Relaxed crystal structures

BaCa2Bi2 (P-3m1), relaxed in r2SCANh:
{"group": "P-3m1", "cell": {"a": 5.262, "c": 8.503}, "sites": [["Ba", "1a", 0, 0, 0], ["Ca", "2d", "1/3", "2/3", 0.6364], ["Bi", "2d", "1/3", "2/3", 0.2492]]}

BaCa2Bi2 (Cmc21), relaxed in r2SCAN+rVV10:
{"group": "Cmc2_1", "cell": {"a": 5.114, "b": 19.71, "c": 7.431}, "sites": [["Ba", "4a", 0, 0.3049, 0.51], ["Ca", "4a", 0, 0.0973, 0.4211], ["Ca", "4a", 0, 0.4796, 0.2242], ["Bi", "4a", 0, 0.0621, -0.0051], ["Bi", "4a", 0, 0.3264, 0.0132]]}

BaCa2Bi2 (Pnma), relaxed in r2SCAN+rVV10:
{"group": "Pnma", "cell": {"a": 13.505, "b": 5.443, "c": 9.583}, "sites": [["Ba", "4c", 0.0757, 0.25, 0.9086], ["Ca", "4c", 0.9007, 0.25, 0.576], ["Ca", "4c", 0.2463, 0.25, 0.248], ["Bi", "4c", 1.0038, 0.25, 0.2836], ["Bi", "4c", 0.2707, 0.25, 0.5798]]}

BaCa2Bi2 (Pnma), relaxed in r2SCAN+rVV10:
{"group": "Pnma", "cell": {"a": 12.593, "b": 4.864, "c": 12.359}, "sites": [["Ca", "4c", 0.0491, 0.25, 0.8802], ["Ba", "4c", 0.8847, 0.25, 0.5622], ["Ca", "4c", 0.2169, 0.25, 0.1868], ["Bi", "4c", 0.9799, 0.25, 0.292], ["Bi", "4c", 0.3137, 0.25, 0.5102]]}
